Relaxed crystal structures

BaYZn3GaO7 (P63mc), relaxed in r2SCAN+rVV10:
{"group": "P6_3mc", "cell": {"a": 6.319, "c": 10.259}, "sites": [["Ba", "2b", "1/3", "2/3", 0], ["Y", "2b", "1/3", "2/3", 0.3506], ["Zn", "6c", 0.1708, 0.8292, 0.666], ["Ga", "2a", 0, 0, 0.4152], ["O", "2a", 0, 0, 0.2338], ["O", "6c", 0.159, 0.841, 0.4735], ["O", "6c", 0.493, 0.507, 0.2164]]}

GaSnO(BO3) (Pnma), relaxed in r2SCAN+rVV10:
{"group": "Pnma", "cell": {"a": 7.58, "b": 5.751, "c": 7.864}, "sites": [["Sn", "4c", 0.8988, 0.25, 0.3878], ["Ga", "4a", 0, 0, 0], ["B", "4c", 0.268, 0.75, 0.2228], ["O", "4c", 0.9254, 0.25, 0.1318], ["O", "4c", 0.1261, 0.25, 0.8667], ["O", "8d", 0.2143, 0.96, 0.1547]]}

GaSnO(BO3) (Pnma), relaxed in r2SCAN+rVV10:
{"group": "Pnma", "cell": {"a": 7.246, "b": 5.833, "c": 7.886}, "sites": [["Sn", "4c", 0.0909, 0.25, 0.3609], ["Ga", "4a", 0, 0, 0], ["B", "4c", 0.2203, 0.75, 0.2714], ["O", "4c", 0.899, 0.25, 0.1263], ["O", "4c", 0.1671, 0.25, 0.9107], ["O", "8d", 0.1623, 0.9548, 0.2013]]}

GaAlSiO4 (P63), relaxed in r2SCAN+rVV10:
{"group": "P6_3", "cell": {"a": 5.108, "c": 8.792}, "sites": [["Ga", "2a", 0, 0, 0.15], ["Al", "2b", "1/3", "2/3", 0.0369], ["Si", "2b", "1/3", "2/3", 0.4153], ["O", "6c", 0.6319, 0.0172, 0.9796], ["O", "2b", "1/3", "2/3", 0.2333]]}

Al2SiO5 (Pnnm), no spin, relaxed in r2SCAN+rVV10:
{"group": "Pnnm", "cell": {"a": 7.765, "b": 7.881, "c": 5.552}, "sites": [["Al", "4e", 0, 0, 0.2419], ["Al", "4g", 0.3702, 0.1386, 0.5], ["Si", "4g", 0.2464, 0.2509, 0], ["O", "4g", 0.4219, 0.3629, 0.5], ["O", "4g", 0.4256, 0.3614, 0], ["O", "4g", 0.1031, 0.3999, 0], ["O", "8h", 0.2295, 0.1324, 0.2397]]}

GaSn2TaO6 (R3), relaxed in r2SCAN+rVV10:
{"group": "R3", "cell": {"a": 5.11, "c": 20.776}, "sites": [["Sn", "3a", 0, 0, 0.104], ["Sn", "3a", 0, 0, 0.8893], ["Ga", "3a", "1/3", "2/3", -0.0039], ["Ta", "3a", "2/3", "1/3", -0.003], ["O", "9b", 0.3511, -0.0016, 0.0487], ["O", "9b", 0.6481, 0.0001, 0.9443]]}

GaSnO(BO3) (Pmc21), relaxed in r2SCAN+rVV10:
{"group": "Pmc2_1", "cell": {"a": 5.784, "b": 8.247, "c": 7.081}, "sites": [["Sn", "2a", 0, 0.0968, 0.09], ["Sn", "2b", 0.5, 0.3874, 0.0858], ["Ga", "4c", 0.7506, 0.7489, 0.0057], ["B", "2b", 0.5, 0.0075, 0.2325], ["B", "2a", 0, 0.5075, 0.7491], ["O", "2a", 0, 0.8755, 0.9097], ["O", "2b", 0.5, 0.637, 0.106], ["O", "2a", 0, 0.6361, 0.1499], ["O", "2b", 0.5, 0.849, 0.8342], ["O", "4c", 0.7076, 0.9406, 0.178], ["O", "4c", 0.7918, 0.5805, 0.797]]}

GaSnO(BO3) (Pmn21), relaxed in r2SCAN+rVV10:
{"group": "Pmn2_1", "cell": {"a": 5.743, "b": 8.066, "c": 7.604}, "sites": [["Sn", "2a", 0, 0.1312, 0.105], ["Sn", "2a", 0, 0.5964, 0.6184], ["Ga", "4b", 0.7368, 0.763, 0.0023], ["B", "2a", 0, 0.9876, 0.7279], ["B", "2a", 0, 0.5089, 0.2318], ["O", "2a", 0, 0.8647, 0.8654], ["O", "2a", 0, 0.6409, 0.1086], ["O", "2a", 0, 0.1392, 0.3675], ["O", "2a", 0, 0.3472, 0.624], ["O", "4b", 0.7112, 0.958, 0.1649], ["O", "4b", 0.7069, 0.5586, 0.7917]]}

Ga3AlSn4O4(BO3)4 (P-1), relaxed in r2SCAN:
{"group": "P-1", "cell": {"a": 7.637, "b": 5.73, "c": 7.824, "alpha": 89.54, "beta": 90.21, "gamma": 90.15}, "sites": [["Sn", "2i", 0.8976, 0.2508, 0.3852], ["Sn", "2i", 0.3942, 0.2497, 0.1108], ["Al", "1a", 0, 0, 0], ["Ga", "1c", 0, 0.5, 0], ["Ga", "1f", 0.5, 0, 0.5], ["Ga", "1h", 0.5, 0.5, 0.5], ["B", "2i", 0.2655, 0.7508, 0.2209], ["B", "2i", 0.7686, 0.7544, 0.2747], ["O", "2i", 0.9303, 0.2429, 0.1292], ["O", "2i", 0.4246, 0.2512, 0.3684], ["O", "2i", 0.1223, 0.24, 0.8673], ["O", "2i", 0.6264, 0.248, 0.6362], ["O", "2i", 0.2077, 0.9589, 0.1501], ["O", "2i", 0.2131, 0.539, 0.154], ["O", "2i", 0.7129, 0.9626, 0.3438], ["O", "2i", 0.7141, 0.542, 0.3409]]}

PtIn6Ga2O8 (Fm-3m), relaxed in r2SCAN+rVV10:
{"group": "Fm-3m", "cell": {"a": 9.998}, "sites": [["Pt", "4a", 0, 0, 0], ["In", "24e", 0.2536, 0, 0], ["Ga", "8c", 0.25, 0.25, 0.25], ["O", "32f", 0.3588, 0.3588, 0.3588]]}

PtGa6Si2O9 (Fm-3m), relaxed in r2SCAN:
{"group": "Fm-3m", "cell": {"a": 9.394}, "sites": [["Pt", "4a", 0, 0, 0], ["Ga", "24e", 0.265, 0, 0], ["Si", "8c", 0.25, 0.25, 0.25], ["O", "32f", 0.3499, 0.3499, 0.3499], ["O", "4b", 0.5, 0.5, 0.5]]}

GaGeO(BO3) (Pnma), relaxed in r2SCAN:
{"group": "Pnma", "cell": {"a": 7.744, "b": 5.656, "c": 7.504}, "sites": [["Ge", "4c", 0.8841, 0.25, 0.3854], ["Ga", "4a", 0, 0, 0], ["B", "4c", 0.2811, 0.75, 0.211], ["O", "4c", 0.9338, 0.25, 0.1488], ["O", "4c", 0.1056, 0.25, 0.8531], ["O", "8d", 0.2244, 0.9643, 0.1431]]}

Ga2SnGeO2(BO3)2 (P21/m), relaxed in r2SCAN+rVV10:
{"group": "P2_1/m", "cell": {"a": 7.274, "b": 5.746, "c": 7.859, "beta": 89.79}, "sites": [["Sn", "2e", 0.0987, 0.25, 0.3706], ["Ge", "2e", 0.622, 0.25, 0.1443], ["Ga", "2a", 0, 0, 0], ["Ga", "2d", 0.5, 0, 0.5], ["B", "2e", 0.2171, 0.75, 0.2732], ["B", "2e", 0.7166, 0.75, 0.2198], ["O", "2e", 0.8883, 0.25, 0.1245], ["O", "2e", 0.3932, 0.25, 0.3826], ["O", "2e", 0.1674, 0.25, 0.9174], ["O", "2e", 0.6697, 0.25, 0.5882], ["O", "4f", 0.157, 0.9572, 0.2038], ["O", "4f", 0.6584, 0.9596, 0.2897]]}

K2Ga2Sb2O7 (P-3), relaxed in r2SCAN+rVV10:
{"group": "P-3", "cell": {"a": 5.711, "c": 8.141}, "sites": [["K", "2d", "1/3", "2/3", 0.5897], ["Sb", "2d", "1/3", "2/3", 0.1619], ["Ga", "2c", 0, 0, 0.2193], ["O", "1a", 0, 0, 0], ["O", "6g", 0.2044, 0.346, 0.2998]]}
